Computed properties of CdAl4SbAsP2Se (Pm)

This crystal was modelled from CdAl4As4Se (R3m; itself a constructed crystal) by replacing 25% of the As by Sb in an ordered pattern, then replacing 66.7% of the As by P in an ordered pattern.

Method
VASP relaxed the cell in HSE06, with PBE PAW potentials (Al, P, As, Se, Cd, Sb_GW), a 450 eV cutoff, Gaussian smearing of 0.02 eV, 25% exact exchange screened at 0.2 1/Å, and energies, forces and stresses corrected to twice the k-points along each axis by r2SCAN's change. A copy was also relaxed with r2SCAN (VASP).

Computing times, on virtual CPUs of a shared Intel Xeon server
Method | k-points | One run
HSE06 (VASP) | 4×3×1 | not given
r2SCAN (VASP) | 5×3×1 | not given
r2SCAN+D3(BJ) (GPAW) | 5×3×1 | 7.9 min on 2 CPUs
DD-r2SCANH (VASP) | 3×2×1 | not given
One run is the wall time to compute the 20-atom cell from scratch, at fixed geometry with those k-points, plus any analysis of its bands, orbitals and charges, which differs between methods. One run of DD-r2SCANH (VASP) leaves out the run for its permittivity. Semilocal runs correct the energies, forces and stresses of HSE06 (VASP) for a coarse k-mesh, and a single run's time leaves them out.

Spin-orbit coupling is left out of the properties listed below, though the crystal holds Sb. The formation energy's elemental references include orthorhombic P. The HSE06 k-mesh is coarse, which can put its gap about 0.05 eV off.

Structure
The crystal is monoclinic (Pm). Its primitive cell in extended XYZ format, in Å:
20
Lattice="0 -4.0568 0 0.9684 0 6.9679 -16.9502 0 -0.0014" pbc="T T T"
Al -9.777 0 1.422
Al -9.149 -2.028 4.762
Al -2.666 -2.028 6.18
Al -3.081 0 2.908
Al -13.101 -2.028 0.8
Al -12.812 0 3.971
Al -5.896 0 5.616
Al -6.441 -2.028 2.02
Sb -2.478 0 0.355
Sb -11.751 -2.028 5.175
P -2.22 -2.028 3.86
P -12.173 0 1.7
P -5.014 -2.028 6.612
P -8.821 -2.028 2.375
As -5.535 0 3.144
As -8.322 0 5.931
Se -15.474 -2.028 1.116
Se -15.18 0 4.383
Cd -15.746 0 6.943
Cd 0.274 -2.028 3.534

Properties
Property | HSE06 | r2SCAN
Band gap (eV) | 1.40 | 1.08
Formation energy (eV/atom) | −0.583 | −0.582
Volume per atom (Å³) | 23.96 | 24.01

In HSE06 the valence edge is mainly Sb p. PBEsol in the program VASP disagrees on the formation energy, giving −0.413 eV/atom. Local-orbital PBEsol+D3(BJ) in the program PySCF disagrees on the band gap, giving 0.68 eV.

Stability
At 0 K, the machine-learned potential PET-OMAD-S finds no imaginary vibration in a supercell of 40 atoms.